Relaxed structures from a DFT study of interstitial H near the interface of h-BN on monolayer MoS2

They can include metastable forms and reference structures, such as a clean host or a free molecule. Learned potentials proposed many of the starting structures, and made any amorphous part.

A periodic cell (B126HMo26N126S52, charge +1), relaxed in r2SCAN+rVV10:
331
Lattice="11.4384 0 0 0 19.8119 0 0 0 16.3476" pbc="T T T"
S 4.557 0.575 1.508
S 1.471 1.341 1.51
S 9.822 2.106 1.507
S 6.75 2.867 1.512
S 3.677 3.634 1.509
S 0.591 4.398 1.509
S 8.949 5.154 1.514
S 5.873 5.916 1.515
S 2.794 6.681 1.517
S 11.152 7.44 1.517
S 8.073 8.199 1.518
S 4.992 8.962 1.519
S 1.913 9.725 1.52
S 10.275 10.485 1.52
S 7.194 11.247 1.52
S 4.112 12.01 1.52
S 1.035 12.77 1.519
S 9.395 13.532 1.519
S 6.314 14.294 1.519
S 3.234 15.052 1.517
S 0.154 15.813 1.515
S 8.511 16.577 1.516
S 5.434 17.337 1.515
S 2.354 18.094 1.509
S 10.705 18.86 1.508
S 7.629 19.625 1.512
Mo 2.799 0.061 3.06
Mo 11.138 0.829 3.059
Mo 8.067 1.595 3.067
Mo 4.991 2.356 3.065
Mo 1.915 3.13 3.061
Mo 10.269 3.882 3.066
Mo 7.19 4.643 3.07
Mo 4.114 5.408 3.071
Mo 1.033 6.17 3.071
Mo 9.392 6.928 3.073
Mo 6.313 7.691 3.074
Mo 3.233 8.455 3.075
Mo 0.154 9.216 3.075
Mo 8.514 9.976 3.076
Mo 5.433 10.74 3.076
Mo 2.353 11.502 3.076
Mo 10.715 12.264 3.076
Mo 7.635 13.025 3.076
Mo 4.553 13.787 3.075
Mo 1.474 14.548 3.074
Mo 9.833 15.31 3.073
Mo 6.753 16.071 3.074
Mo 3.673 16.83 3.071
Mo 0.592 17.594 3.067
Mo 8.949 18.356 3.069
Mo 5.872 19.117 3.069
S 4.554 0.576 4.62
S 1.471 1.34 4.591
S 9.825 2.103 4.62
S 6.748 2.864 4.623
S 3.674 3.629 4.621
S 0.591 4.392 4.621
S 8.951 5.149 4.625
S 5.873 5.912 4.628
S 2.793 6.676 4.628
S 11.152 7.437 4.629
S 8.073 8.196 4.631
S 4.992 8.96 4.631
S 1.913 9.724 4.632
S 10.275 10.485 4.632
S 7.194 11.247 4.632
S 4.112 12.011 4.632
S 1.035 12.773 4.632
S 9.396 13.535 4.631
S 6.314 14.296 4.631
S 3.233 15.056 4.63
S 0.154 15.819 4.627
S 8.512 16.581 4.628
S 5.433 17.34 4.627
S 2.353 18.099 4.622
S 10.707 18.864 4.621
S 7.629 19.627 4.624
H 1.446 1.308 6.707
N 1.445 1.306 7.77
N 7.165 4.608 7.938
B 2.539 13.569 7.947
B 0.086 14.042 7.945
N 1.448 14.516 7.93
B 2.581 0.322 8.009
N 6.348 0.361 7.985
B 0.025 0.813 8.009
N 3.899 0.832 8.034
B 9.055 1.302 8.008
B 6.617 1.776 7.975
N 10.428 1.776 8.032
N 7.978 2.248 7.973
B 4.174 2.253 8.011
N 5.526 2.721 7.973
B 1.728 2.784 8.006
N 3.079 3.199 8.028
B 10.698 3.199 8.011
N 0.628 3.67 8.031
B 8.251 3.666 7.958
B 5.803 4.141 7.958
N 9.618 4.134 7.971
B 3.357 4.626 8.002
B 0.902 5.099 8.005
N 4.716 5.084 7.969
N 2.264 5.556 7.991
B 9.889 5.557 7.967
B 7.439 6.028 7.955
N 11.25 6.027 7.976
B 4.99 6.503 7.969
N 8.801 6.496 7.961
B 2.539 6.977 7.968
N 6.351 6.97 7.973
B 0.085 7.448 7.965
N 3.9 7.442 7.971
N 1.448 7.914 7.955
B 9.073 7.915 7.99
B 6.624 8.387 8.013
N 10.434 8.386 7.979
B 4.174 8.859 7.992
N 7.985 8.856 8.028
B 1.721 9.331 7.959
N 5.535 9.327 8.03
N 3.084 9.799 7.977
B 10.707 9.802 7.987
N 0.631 10.272 7.961
B 8.257 10.272 8.046
B 5.807 10.742 8.047
N 9.618 10.743 8.024
B 3.356 11.214 7.984
B 0.903 11.686 7.955
N 4.718 11.684 8.023
N 2.266 12.157 7.951
B 9.89 12.157 8.003
B 7.44 12.626 8.043
N 11.252 12.629 7.959
B 4.99 13.096 8.007
N 8.801 13.1 8.019
N 6.35 13.569 8.023
N 3.9 14.04 7.966
B 9.072 14.511 7.983
B 6.622 14.98 7.988
N 10.434 14.987 7.954
B 4.174 15.451 7.966
N 7.983 15.455 7.976
B 1.721 15.925 7.956
N 5.533 15.926 7.969
N 3.083 16.399 7.97
B 10.705 16.397 7.967
N 0.631 16.876 7.974
B 8.252 16.866 7.968
B 5.807 17.336 7.971
N 9.615 17.342 7.98
B 3.363 17.802 8.007
N 7.165 17.814 7.963
B 0.9 18.278 8.015
N 4.716 18.285 7.997
B 9.875 18.75 8.012
N 2.267 18.756 8.034
B 7.435 19.225 7.978
N 11.247 19.229 8.037
B 4.997 19.693 8.011
N 8.797 19.701 8
N 7.168 11.213 8.068
N 2.536 0.363 11.217
N 0.086 0.835 11.217
B 3.901 0.835 11.241
B 1.447 1.307 11.233
N 9.073 1.307 11.246
B 10.433 1.78 11.241
N 4.171 2.25 11.239
N 1.719 2.721 11.217
B 3.083 3.195 11.241
N 10.707 3.194 11.238
B 0.629 3.668 11.24
N 3.353 4.609 11.246
N 0.902 5.08 11.245
N 3.353 17.816 11.246
N 0.902 18.288 11.237
B 2.264 18.757 11.24
N 9.89 18.76 11.246
B 11.251 19.229 11.24
N 4.988 19.704 11.247
B 6.35 0.363 11.257
N 6.622 1.779 11.255
B 7.983 2.251 11.257
B 5.534 2.723 11.255
N 8.256 3.665 11.255
N 5.805 4.137 11.255
B 9.616 4.139 11.254
B 7.166 4.61 11.26
B 4.716 5.082 11.257
B 2.264 5.554 11.252
N 9.889 5.552 11.254
N 7.438 6.024 11.258
B 11.251 6.026 11.255
N 4.987 6.495 11.257
B 8.8 6.497 11.259
N 2.536 6.967 11.255
B 6.349 6.968 11.259
N 0.085 7.438 11.256
B 3.898 7.44 11.258
B 1.446 7.911 11.258
N 9.072 7.91 11.257
N 6.621 8.382 11.257
B 10.434 8.383 11.258
N 4.17 8.853 11.257
B 7.982 8.854 11.258
N 1.719 9.325 11.256
B 5.531 9.326 11.258
B 3.08 9.797 11.257
N 10.706 9.797 11.256
B 0.629 10.269 11.257
N 8.255 10.269 11.256
N 5.804 10.74 11.256
B 9.616 10.74 11.257
N 3.352 11.212 11.256
B 7.165 11.212 11.257
N 0.901 11.684 11.256
B 4.714 11.684 11.257
B 2.263 12.155 11.257
N 9.889 12.156 11.256
N 7.438 12.628 11.256
B 11.25 12.626 11.257
N 4.987 13.099 11.257
B 8.799 13.098 11.258
N 2.536 13.571 11.256
B 6.348 13.57 11.258
N 0.085 14.042 11.256
B 3.898 14.041 11.258
B 1.446 14.512 11.257
N 9.072 14.515 11.257
N 6.621 14.986 11.258
B 10.434 14.984 11.258
N 4.17 15.458 11.257
B 7.983 15.457 11.26
N 1.719 15.929 11.253
B 5.532 15.928 11.259
B 3.081 16.399 11.255
N 10.706 16.401 11.253
B 0.629 16.87 11.252
N 8.255 16.873 11.258
N 5.804 17.345 11.257
B 9.617 17.343 11.256
B 7.166 17.815 11.26
B 4.716 18.287 11.254
N 7.439 19.232 11.256
B 8.8 19.703 11.254
B 2.535 0.363 14.448
B 0.085 0.834 14.447
N 1.446 1.306 14.419
N 7.165 11.212 14.44
N 6.348 0.363 14.539
N 3.896 0.835 14.47
B 9.072 1.306 14.515
B 6.62 1.778 14.546
N 10.434 1.777 14.47
B 4.168 2.25 14.494
N 7.983 2.249 14.549
B 1.718 2.721 14.451
N 5.53 2.721 14.54
N 3.079 3.193 14.476
B 10.706 3.192 14.492
N 0.629 3.664 14.472
N 9.617 4.135 14.538
B 3.352 4.608 14.52
B 0.901 5.079 14.516
N 2.263 5.551 14.529
B 9.889 5.552 14.547
N 11.251 6.023 14.542
B 4.987 6.496 14.547
B 2.536 6.967 14.548
N 6.349 6.968 14.539
B 0.084 7.439 14.549
N 3.898 7.439 14.542
B 9.071 7.912 14.521
B 6.621 8.383 14.497
N 10.433 8.383 14.531
B 4.171 8.854 14.518
N 7.983 8.855 14.481
N 5.532 9.326 14.478
N 3.081 9.797 14.531
B 10.705 9.798 14.522
N 0.629 10.269 14.547
B 8.255 10.27 14.463
B 5.804 10.741 14.462
N 9.616 10.741 14.484
B 3.354 11.212 14.525
N 4.715 11.683 14.485
B 9.888 12.156 14.506
B 7.437 12.627 14.466
N 11.249 12.627 14.549
B 4.987 13.098 14.503
N 8.799 13.099 14.489
N 6.348 13.57 14.486
N 3.898 14.042 14.546
B 9.071 14.513 14.528
B 6.62 14.984 14.524
B 4.17 15.457 14.55
N 7.982 15.457 14.535
N 5.531 15.929 14.545
N 3.08 16.402 14.549
B 10.706 16.401 14.546
N 0.63 16.874 14.534
B 8.255 16.872 14.548
B 5.803 17.344 14.547
N 9.617 17.345 14.538
B 3.352 17.817 14.514
B 0.902 18.288 14.487
N 4.714 18.289 14.524
N 2.263 18.761 14.468
B 9.89 18.759 14.51
B 7.438 19.231 14.544
N 11.251 19.232 14.464
B 4.986 19.703 14.513
N 8.8 19.703 14.522
B 8.255 3.665 14.558
B 5.803 4.137 14.56
N 7.165 4.608 14.578
N 4.713 5.08 14.552
B 7.438 6.025 14.559
N 8.8 6.496 14.551
N 1.446 7.91 14.557
B 1.719 9.326 14.55
B 0.901 11.684 14.554
N 2.264 12.155 14.558
B 2.536 13.57 14.564
B 0.084 14.042 14.565
N 1.446 14.515 14.581
N 10.433 14.986 14.556
B 1.719 15.93 14.558
N 7.165 17.816 14.555

A periodic cell (B126HMo26N126S52, charge +1), relaxed in r2SCAN+rVV10:
331
Lattice="11.4384 0 0 0 19.8119 0 0 0 16.3476" pbc="T T T"
S 5.019 0.278 1.508
S 1.948 1.039 1.504
S 10.3 1.804 1.505
S 7.212 2.57 1.502
S 4.141 3.331 1.506
S 1.068 4.098 1.503
S 9.419 4.863 1.503
S 6.339 5.619 1.508
S 3.264 6.381 1.51
S 0.184 7.146 1.511
S 8.542 7.906 1.512
S 5.463 8.664 1.513
S 2.382 9.427 1.514
S 10.742 10.19 1.515
S 7.665 10.95 1.515
S 4.584 11.712 1.516
S 1.502 12.475 1.515
S 9.863 13.236 1.515
S 6.786 13.997 1.515
S 3.704 14.759 1.515
S 0.624 15.518 1.513
S 8.983 16.279 1.512
S 5.902 17.042 1.512
S 2.824 17.802 1.512
S 11.183 18.559 1.505
S 8.096 19.324 1.504
Mo 0.189 0.526 3.056
Mo 8.529 1.294 3.055
Mo 5.457 2.059 3.062
Mo 2.381 2.821 3.06
Mo 10.743 3.595 3.054
Mo 7.659 4.347 3.06
Mo 4.581 5.108 3.064
Mo 1.505 5.873 3.065
Mo 9.862 6.635 3.065
Mo 6.782 7.394 3.067
Mo 3.703 8.156 3.069
Mo 0.624 8.92 3.07
Mo 8.983 9.681 3.07
Mo 5.904 10.441 3.071
Mo 2.823 11.205 3.072
Mo 11.182 11.967 3.072
Mo 8.105 12.729 3.072
Mo 5.025 13.49 3.072
Mo 1.944 14.252 3.071
Mo 10.303 15.013 3.07
Mo 7.224 15.775 3.07
Mo 4.144 16.536 3.07
Mo 1.063 17.295 3.067
Mo 9.421 18.059 3.063
Mo 6.34 18.821 3.065
Mo 3.263 19.582 3.065
S 5.02 0.281 4.62
S 1.944 1.041 4.616
S 10.3 1.806 4.586
S 7.215 2.569 4.615
S 4.139 3.329 4.618
S 1.064 4.094 4.615
S 9.42 4.857 4.615
S 6.341 5.614 4.62
S 3.263 6.377 4.622
S 0.184 7.142 4.622
S 8.543 7.902 4.623
S 5.464 8.66 4.625
S 2.383 9.425 4.626
S 10.742 10.188 4.626
S 7.665 10.949 4.627
S 4.585 11.711 4.628
S 1.502 12.475 4.628
S 9.864 13.237 4.628
S 6.787 13.999 4.627
S 3.704 14.761 4.627
S 0.623 15.521 4.626
S 8.984 16.285 4.624
S 5.903 17.046 4.624
S 2.823 17.806 4.623
S 11.182 18.565 4.618
S 8.098 19.329 4.617
H 10.288 1.865 6.702
N 10.288 1.869 7.766
N 4.57 5.169 7.932
B 4.844 6.589 7.943
N 6.206 7.057 7.949
N 10.291 8.475 7.949
B 11.382 14.131 7.948
B 8.929 14.603 7.944
N 10.291 15.077 7.927
B 10.565 16.487 7.948
B 2.402 0.442 8.004
N 6.202 0.45 7.995
N 3.753 0.922 7.98
B 11.424 0.883 8.001
N 1.304 1.394 8.028
B 8.868 1.375 8.004
B 6.46 1.863 8.007
B 4.022 2.337 7.973
N 7.833 2.338 8.032
B 1.579 2.815 8.008
N 5.383 2.81 7.973
N 2.931 3.282 7.971
B 10.572 3.345 8.005
N 0.484 3.76 8.028
B 8.103 3.761 8.012
B 5.656 4.227 7.956
N 9.472 4.231 8.034
B 3.208 4.702 7.954
N 7.023 4.696 7.972
B 0.762 5.188 8.002
N 2.12 5.645 7.965
B 9.745 5.66 8.007
B 7.293 6.118 7.963
N 11.107 6.118 7.992
N 8.655 6.589 7.975
B 2.395 7.065 7.959
N 3.756 7.531 7.957
B 11.382 7.538 7.963
N 1.305 8.003 7.962
B 8.929 8.009 7.959
B 6.478 8.476 7.976
B 4.029 8.948 7.997
N 7.839 8.947 7.967
B 1.579 9.421 7.982
N 5.39 9.417 8.011
N 2.94 9.889 8.017
B 10.565 9.893 7.953
N 0.488 10.361 7.97
B 8.112 10.364 7.978
B 5.662 10.833 8.036
N 9.474 10.833 7.955
B 3.212 11.304 8.04
N 7.023 11.305 8.016
B 0.761 11.775 7.982
N 2.123 12.245 8.023
B 9.747 12.248 7.953
B 7.295 12.718 8.002
N 11.109 12.718 7.952
B 4.845 13.188 8.045
N 8.656 13.191 7.959
B 2.395 13.658 8.01
N 6.206 13.661 8.022
N 3.755 14.13 8.029
N 1.305 14.601 7.969
B 6.477 15.073 7.986
B 4.027 15.541 7.993
N 7.839 15.548 7.953
B 1.579 16.012 7.965
N 5.388 16.016 7.98
N 2.938 16.487 7.971
N 0.488 16.96 7.962
B 8.109 16.959 7.96
B 5.657 17.427 7.967
N 9.474 17.438 7.962
B 3.212 17.897 7.968
N 7.02 17.904 7.974
B 0.768 18.363 7.997
N 4.57 18.375 7.96
N 2.121 18.847 7.989
B 9.743 18.84 8.002
B 7.28 19.311 8.004
N 11.11 19.318 8.021
B 4.84 19.786 7.974
N 8.652 19.791 8.027
N 4.573 11.774 8.063
N 2.392 0.456 11.243
N 11.379 0.927 11.213
B 1.305 1.399 11.237
N 8.928 1.399 11.213
N 6.477 1.871 11.242
B 10.29 1.871 11.228
N 4.026 2.342 11.25
B 7.837 2.344 11.236
N 1.575 2.814 11.234
B 2.938 3.287 11.25
N 10.562 3.285 11.212
B 0.487 3.759 11.235
N 8.111 3.757 11.232
N 5.66 4.229 11.249
B 9.472 4.232 11.235
N 3.209 4.701 11.249
B 7.021 4.703 11.248
N 0.758 5.172 11.24
N 9.745 5.644 11.239
N 7.294 6.116 11.248
B 11.107 6.118 11.246
B 8.655 6.589 11.249
N 11.379 7.531 11.249
N 8.928 8.002 11.25
N 10.562 16.493 11.25
B 9.472 17.434 11.249
N 0.758 18.38 11.242
N 9.745 18.852 11.234
N 7.294 19.324 11.243
B 11.107 19.321 11.236
B 8.655 19.793 11.236
B 6.204 0.455 11.25
B 3.754 0.927 11.253
B 5.387 2.815 11.252
B 4.571 5.174 11.254
B 2.12 5.646 11.251
N 4.843 6.588 11.252
N 2.391 7.059 11.251
B 6.204 7.061 11.253
B 3.753 7.532 11.254
B 1.302 8.004 11.252
N 6.476 8.474 11.251
B 10.289 8.475 11.252
N 4.025 8.946 11.251
B 7.838 8.947 11.252
N 1.574 9.417 11.251
B 5.387 9.418 11.253
B 2.936 9.89 11.252
N 10.561 9.889 11.251
B 0.484 10.361 11.252
N 8.11 10.361 11.251
N 5.659 10.832 11.251
B 9.472 10.833 11.252
N 3.208 11.304 11.251
B 7.021 11.304 11.252
N 0.757 11.776 11.251
B 4.57 11.776 11.252
B 2.119 12.247 11.252
N 9.744 12.248 11.251
N 7.293 12.72 11.251
B 11.106 12.719 11.253
N 4.842 13.191 11.252
B 8.655 13.19 11.253
N 2.391 13.663 11.252
B 6.204 13.662 11.253
B 3.753 14.134 11.254
N 11.378 14.134 11.252
B 1.302 14.605 11.254
N 8.927 14.606 11.252
N 6.476 15.078 11.253
B 10.289 15.076 11.254
B 7.838 15.548 11.254
N 4.025 15.55 11.254
N 1.574 16.022 11.253
B 5.387 16.02 11.256
B 2.936 16.492 11.256
B 0.485 16.963 11.252
N 8.111 16.965 11.25
N 5.66 17.437 11.254
N 3.209 17.909 11.253
B 7.021 17.907 11.253
B 4.571 18.379 11.257
B 2.12 18.851 11.25
N 4.843 19.796 11.252
B 11.378 0.928 14.449
B 8.928 1.399 14.444
N 10.289 1.871 14.415
B 10.561 3.286 14.44
N 4.57 11.777 14.435
B 2.39 0.456 14.512
N 6.205 0.456 14.52
N 3.752 0.928 14.535
N 1.301 1.4 14.468
B 6.477 1.871 14.508
B 4.025 2.343 14.538
N 7.839 2.342 14.461
B 1.573 2.815 14.486
N 5.388 2.814 14.539
N 2.935 3.286 14.531
N 0.484 3.758 14.463
B 8.111 3.757 14.479
B 5.66 4.229 14.549
N 9.472 4.229 14.456
N 7.022 4.7 14.526
B 0.756 5.173 14.508
N 2.118 5.644 14.544
B 9.744 5.644 14.502
B 7.294 6.117 14.539
N 11.106 6.115 14.516
N 8.655 6.587 14.531
B 2.392 7.061 14.546
N 3.754 7.533 14.544
B 11.379 7.532 14.541
N 1.302 8.004 14.54
B 8.927 8.004 14.543
B 6.476 8.477 14.524
B 4.026 8.948 14.502
N 7.838 8.948 14.532
B 1.576 9.419 14.517
N 5.388 9.42 14.487
N 2.937 9.891 14.481
B 10.562 9.891 14.546
N 0.486 10.362 14.528
B 8.11 10.363 14.52
B 5.659 10.835 14.463
N 9.472 10.834 14.543
B 3.209 11.306 14.458
N 7.021 11.306 14.482
B 0.759 11.777 14.517
N 2.12 12.248 14.476
B 9.745 12.249 14.546
B 7.293 12.721 14.498
N 11.107 12.72 14.548
B 4.842 13.192 14.456
N 8.654 13.192 14.541
B 2.392 13.663 14.491
N 6.203 13.664 14.478
N 3.753 14.135 14.471
N 1.303 14.606 14.534
B 6.476 15.078 14.518
B 4.025 15.549 14.511
B 1.575 16.021 14.543
N 5.386 16.022 14.524
N 2.936 16.493 14.536
B 8.111 16.966 14.546
B 5.659 17.436 14.543
N 9.473 17.439 14.541
B 3.208 17.909 14.543
N 7.022 17.91 14.538
B 0.757 18.381 14.519
N 2.119 18.854 14.526
B 9.745 18.853 14.494
B 7.294 19.324 14.511
N 11.107 19.326 14.475
B 4.843 19.796 14.541
N 8.656 19.797 14.468
B 3.208 4.701 14.552
N 4.57 5.173 14.572
B 4.843 6.589 14.559
N 6.205 7.06 14.551
N 10.29 8.475 14.551
B 11.38 14.135 14.555
B 8.927 14.607 14.559
N 10.29 15.079 14.577
N 7.837 15.551 14.55
B 10.562 16.494 14.559
N 0.485 16.967 14.55
N 4.57 18.381 14.55

A periodic cell (B126HMo26N126S52, net moment 1 μB), relaxed in r2SCAN+rVV10:
331
Lattice="11.4384 0 0 0 19.8119 0 0 0 16.3476" pbc="T T T"
S 1.334 0.013 1.508
S 9.695 0.779 1.508
S 6.606 1.544 1.505
S 3.529 2.303 1.511
S 0.453 3.066 1.51
S 8.81 3.832 1.51
S 5.73 4.591 1.513
S 2.652 5.35 1.515
S 11.009 6.114 1.516
S 7.928 6.878 1.516
S 4.852 7.637 1.516
S 1.774 8.398 1.517
S 10.129 9.161 1.517
S 7.05 9.921 1.516
S 3.974 10.682 1.516
S 0.894 11.444 1.516
S 9.251 12.202 1.515
S 6.171 12.962 1.514
S 3.092 13.725 1.515
S 0.014 14.486 1.514
S 8.371 15.244 1.511
S 5.288 16.009 1.512
S 2.21 16.773 1.512
S 10.574 17.531 1.506
S 7.489 18.295 1.505
S 4.408 19.063 1.51
Mo 7.924 0.267 3.049
Mo 4.848 1.031 3.062
Mo 1.77 1.793 3.063
Mo 10.132 2.566 3.06
Mo 7.051 3.32 3.061
Mo 3.971 4.079 3.066
Mo 0.892 4.843 3.067
Mo 9.249 5.607 3.068
Mo 6.171 6.368 3.068
Mo 3.094 7.128 3.07
Mo 0.013 7.891 3.07
Mo 8.37 8.654 3.07
Mo 5.293 9.414 3.07
Mo 2.215 10.175 3.071
Mo 10.572 10.937 3.07
Mo 7.491 11.697 3.069
Mo 4.413 12.458 3.069
Mo 1.334 13.22 3.069
Mo 9.692 13.979 3.067
Mo 6.611 14.741 3.066
Mo 3.53 15.504 3.067
Mo 0.453 16.265 3.065
Mo 8.813 17.026 3.059
Mo 5.728 17.791 3.062
Mo 2.651 18.554 3.063
Mo 11.017 19.309 3.057
S 1.331 0.012 4.613
S 9.691 0.774 4.589
S 6.611 1.54 4.609
S 3.529 2.299 4.615
S 0.451 3.063 4.616
S 8.808 3.828 4.616
S 5.732 4.586 4.617
S 2.653 5.347 4.62
S 11.009 6.111 4.621
S 7.928 6.875 4.622
S 4.853 7.635 4.623
S 1.774 8.397 4.623
S 10.129 9.161 4.624
S 7.051 9.922 4.624
S 3.974 10.683 4.624
S 0.894 11.445 4.623
S 9.251 12.206 4.622
S 6.171 12.966 4.622
S 3.092 13.728 4.622
S 0.012 14.489 4.619
S 8.372 15.25 4.616
S 5.29 16.012 4.617
S 2.21 16.775 4.617
S 10.572 17.535 4.613
S 7.492 18.3 4.608
S 4.409 19.064 4.614
H 8.867 0.314 6.604
N 8.838 0.298 7.659
B 0.137 1.248 7.928
N 1.488 1.716 7.94
B 9.127 1.779 7.904
N 10.479 2.194 7.94
B 5.849 4.553 7.948
B 6.67 8.796 7.944
N 5.579 9.738 7.934
B 8.304 10.681 7.947
B 5.852 11.152 7.925
N 7.215 11.625 7.925
N 4.763 12.096 7.934
B 7.486 13.039 7.946
B 0.135 14.447 7.948
B 9.979 19.127 7.913
B 7.423 19.62 7.946
N 11.298 19.638 7.935
B 5.016 0.296 8.018
B 2.579 0.77 7.965
N 6.389 0.771 7.994
N 3.939 1.243 7.985
B 6.658 2.194 7.956
B 4.212 2.661 7.959
N 8.028 2.665 7.955
B 1.765 3.137 7.962
N 5.578 3.13 7.95
N 3.126 3.604 7.963
B 10.758 3.622 7.98
N 0.677 4.08 7.994
B 8.302 4.095 7.97
N 9.665 4.552 7.995
B 3.399 5.023 7.979
N 7.212 5.023 7.96
B 0.951 5.499 8.027
N 4.761 5.491 7.961
N 2.312 5.965 8.025
B 9.939 5.973 8.018
B 7.486 6.442 7.966
B 5.034 6.91 7.964
N 8.848 6.909 8.004
B 2.584 7.382 8.027
N 6.396 7.38 7.953
N 3.945 7.851 7.993
B 9.122 8.326 8.001
N 10.482 8.794 8.04
B 4.218 9.266 7.968
N 8.032 9.266 7.96
B 1.767 9.737 8.018
N 3.128 10.208 7.984
B 10.755 10.209 8.006
N 0.678 10.679 8.009
N 9.666 11.152 7.969
B 3.401 11.622 7.953
B 0.951 12.092 7.966
N 2.312 12.565 7.954
B 9.938 12.565 7.952
N 11.299 13.037 7.951
B 5.035 13.509 7.958
N 8.848 13.512 7.954
B 2.585 13.977 7.954
N 6.397 13.985 7.974
N 3.946 14.453 7.977
N 1.495 14.923 7.952
B 9.12 14.922 7.976
B 6.666 15.394 8.017
N 10.482 15.395 7.969
B 4.216 15.863 8.014
N 8.03 15.872 8.017
B 1.77 16.332 7.97
N 3.128 16.809 8.008
B 10.762 16.798 7.977
N 0.678 17.28 7.968
B 8.299 17.274 8.014
N 9.665 17.753 7.989
B 3.397 18.22 8.015
N 7.208 18.226 8.043
B 0.959 18.687 7.963
N 2.311 19.167 7.982
N 11.3 6.437 8.055
B 0.134 7.854 8.055
N 1.495 8.322 8.057
N 5.578 16.339 8.056
B 5.837 17.746 8.063
N 4.758 18.696 8.052
N 5.035 0.303 11.237
B 8.848 0.303 11.226
N 2.584 0.775 11.245
B 6.395 0.776 11.233
N 0.133 1.246 11.231
B 3.945 1.248 11.247
B 1.496 1.719 11.246
N 9.12 1.718 11.211
N 6.669 2.19 11.228
B 10.483 2.192 11.233
N 4.218 2.662 11.245
B 8.029 2.664 11.232
N 1.767 3.133 11.247
B 5.578 3.135 11.244
N 10.754 3.604 11.239
B 0.678 4.078 11.25
N 8.302 4.076 11.238
N 5.851 4.548 11.245
B 9.664 4.55 11.246
N 3.4 5.02 11.249
B 7.212 5.022 11.247
N 9.936 5.963 11.249
N 7.485 6.435 11.249
N 5.034 6.907 11.249
N 2.583 7.378 11.25
N 9.119 8.321 11.25
N 6.668 8.793 11.249
N 4.217 9.265 11.249
N 1.766 9.737 11.249
B 5.578 9.737 11.25
B 3.127 10.209 11.25
N 10.753 10.209 11.249
B 0.676 10.68 11.25
N 8.302 10.68 11.248
N 5.851 11.152 11.248
B 9.664 11.151 11.25
N 3.4 11.624 11.249
B 7.213 11.623 11.249
N 0.949 12.096 11.249
B 4.761 12.095 11.25
N 9.936 12.567 11.247
N 7.485 13.039 11.247
B 11.298 13.038 11.25
N 5.034 13.511 11.248
B 8.847 13.509 11.248
N 2.583 13.982 11.249
B 6.396 13.981 11.249
N 0.132 14.454 11.247
N 9.12 14.925 11.242
N 6.669 15.397 11.243
B 10.481 15.395 11.245
N 4.217 15.869 11.248
B 8.03 15.867 11.242
N 1.766 16.341 11.248
B 5.579 16.339 11.247
N 10.754 16.813 11.236
B 0.678 17.283 11.245
N 8.303 17.284 11.227
N 5.852 17.756 11.237
B 9.665 17.754 11.231
N 3.401 18.228 11.247
B 7.213 18.226 11.233
N 0.95 18.7 11.238
B 4.762 18.699 11.245
B 2.312 19.171 11.248
N 9.937 19.172 11.211
N 7.486 19.643 11.213
B 11.301 19.643 11.233
B 3.128 3.606 11.251
N 0.949 5.491 11.25
B 4.761 5.493 11.251
B 2.311 5.964 11.252
B 11.298 6.436 11.252
B 8.847 6.908 11.251
B 6.395 7.379 11.251
N 0.132 7.85 11.25
B 3.944 7.851 11.251
B 1.494 8.322 11.251
B 10.481 8.794 11.251
B 8.03 9.265 11.25
B 2.311 12.566 11.25
B 3.945 14.453 11.251
B 1.494 14.925 11.251
B 3.128 16.812 11.251
N 11.3 6.436 14.446
B 0.134 7.851 14.443
N 1.495 8.322 14.438
N 5.581 16.342 14.441
B 5.853 17.756 14.432
N 7.214 18.228 14.421
N 4.763 18.699 14.445
B 5.035 0.302 14.477
N 8.847 0.303 14.488
B 2.585 0.774 14.537
N 6.397 0.774 14.468
N 3.947 1.245 14.514
B 9.12 1.718 14.524
B 6.669 2.189 14.515
N 10.482 2.19 14.543
B 4.218 2.662 14.534
N 8.031 2.661 14.524
B 1.768 3.135 14.539
N 5.58 3.133 14.534
N 3.129 3.606 14.533
B 10.755 3.607 14.527
N 0.679 4.078 14.512
B 8.304 4.077 14.533
B 5.852 4.549 14.546
N 9.666 4.549 14.511
B 3.401 5.022 14.517
N 7.215 5.02 14.541
B 0.951 5.494 14.476
N 4.763 5.493 14.532
N 2.312 5.965 14.472
B 9.939 5.965 14.485
B 7.488 6.436 14.534
B 5.035 6.908 14.531
N 8.85 6.907 14.496
B 2.584 7.38 14.469
N 6.397 7.379 14.543
N 3.945 7.851 14.502
B 9.122 8.322 14.496
N 10.483 8.793 14.456
B 4.218 9.266 14.527
N 8.032 9.265 14.534
B 1.767 9.737 14.476
N 3.128 10.209 14.51
B 10.755 10.208 14.488
N 0.678 10.68 14.484
B 8.305 10.68 14.546
N 9.666 11.152 14.524
B 3.401 11.624 14.54
B 0.95 12.095 14.527
N 2.312 12.567 14.539
B 9.938 12.567 14.54
B 7.487 13.04 14.545
N 11.299 13.039 14.541
B 5.036 13.512 14.536
N 8.848 13.512 14.536
B 2.585 13.982 14.541
N 6.398 13.984 14.517
B 0.133 14.454 14.548
N 3.947 14.455 14.518
N 1.496 14.926 14.544
B 9.12 14.927 14.515
B 6.67 15.399 14.474
N 10.482 15.399 14.529
B 4.22 15.87 14.485
N 8.031 15.871 14.465
B 1.769 16.341 14.531
N 3.13 16.813 14.492
B 10.754 16.813 14.522
N 0.678 17.285 14.534
B 8.303 17.285 14.457
N 9.664 17.757 14.486
B 3.403 18.227 14.488
B 0.951 18.699 14.54
N 2.313 19.171 14.524
B 9.937 19.171 14.51
B 7.486 19.642 14.459
N 11.299 19.643 14.543
B 0.133 1.247 14.555
N 1.495 1.718 14.557
B 6.67 8.794 14.551
N 5.58 9.737 14.56
B 5.853 11.153 14.568
N 7.215 11.625 14.567
N 4.763 12.097 14.559
